Relaxed structures from a DFT study of one Re atom on free-standing monolayer 1H-TaS2 with two S vacancies, one in each face and as close as they can be

They can include metastable forms and reference structures, such as a clean host or a free molecule. Learned potentials proposed many of the starting structures, and made any amorphous part.

A slab (ReS30Ta16, net moment 2 μB), relaxed in rev-vdW-DF2:
47
Lattice="13.3021 0 0 -6.6511 11.52 0 0 0 17" pbc="T T F"
S 3.36 0.011 6.904
S 6.643 0.02 6.894
S 9.924 0.009 6.886
S 1.687 2.91 6.903
S 11.606 2.922 6.886
S -0.002 5.784 6.913
S 3.338 5.753 6.9
S 9.955 5.757 6.895
S -1.648 8.632 6.916
S 1.641 8.631 6.912
S 4.975 8.605 6.902
S 8.322 8.606 6.904
S 4.978 2.875 6.973
S 8.317 2.879 6.97
S 6.651 5.771 6.975
Re -6.639 11.515 7.173
Ta 11.502 1.04 8.423
Ta 5.055 0.939 8.519
Ta 8.236 0.941 8.512
Ta 1.797 1.035 8.465
Ta 6.652 3.837 8.531
Ta -0.006 3.865 8.469
Ta 3.351 3.905 8.517
Ta 9.954 3.915 8.512
Ta -1.701 6.7 8.477
Ta 1.696 6.702 8.474
Ta 4.945 6.666 8.517
Ta 8.366 6.674 8.519
Ta 6.653 9.447 8.463
Ta -3.297 9.584 8.481
Ta -0.001 9.643 8.476
Ta 3.301 9.593 8.468
S -1.619 2.882 10.044
S -0.001 5.785 10.025
S -1.637 8.625 10.032
S 1.641 8.629 10.025
S 3.346 11.482 10.043
S 1.611 2.896 10.055
S 4.956 2.864 10.075
S 8.343 2.863 10.069
S -3.315 5.767 10.114
S 3.309 5.77 10.108
S 6.65 5.796 10.074
S -4.957 8.681 10.062
S 4.95 8.678 10.055
S -3.344 11.472 10.063
S -0.001 11.507 10.114

A slab (ReS30Ta16, net moment 2 μB), relaxed in rev-vdW-DF2:
47
Lattice="13.3021 0 0 -6.6511 11.52 0 0 0 17" pbc="T T F"
S 1.612 2.901 6.946
S 4.956 2.868 6.925
S 8.343 2.868 6.93
S -3.314 5.772 6.887
S 3.309 5.774 6.893
S 6.649 5.8 6.927
S -4.958 8.686 6.94
S 4.95 8.682 6.948
S -3.344 11.477 6.938
S -0.001 11.512 6.885
S -1.62 2.886 6.958
S -0.001 5.79 6.976
S -1.637 8.631 6.967
S 1.64 8.634 6.974
S 3.346 11.487 6.958
Ta 5.056 0.942 8.481
Ta 8.235 0.945 8.488
Ta 1.798 1.04 8.536
Ta 6.652 3.839 8.469
Ta -0.006 3.869 8.532
Ta 3.352 3.909 8.484
Ta 9.952 3.919 8.488
Ta -1.703 6.707 8.524
Ta 1.698 6.708 8.526
Ta 4.945 6.67 8.484
Ta 8.366 6.678 8.481
Ta 6.653 9.452 8.541
Ta -3.296 9.589 8.519
Ta -0.001 9.649 8.523
Ta 3.3 9.599 8.532
Ta 11.501 1.044 8.579
Re 0.012 0 9.829
S 4.979 2.88 10.028
S 8.316 2.883 10.031
S 6.651 5.775 10.026
S 3.361 0.016 10.096
S 6.643 0.025 10.107
S 9.922 0.014 10.115
S 1.687 2.915 10.098
S 11.605 2.928 10.115
S -0.003 5.789 10.086
S 3.337 5.757 10.101
S 9.956 5.762 10.106
S -1.647 8.637 10.085
S 1.639 8.635 10.088
S 4.974 8.609 10.099
S 8.323 8.609 10.097
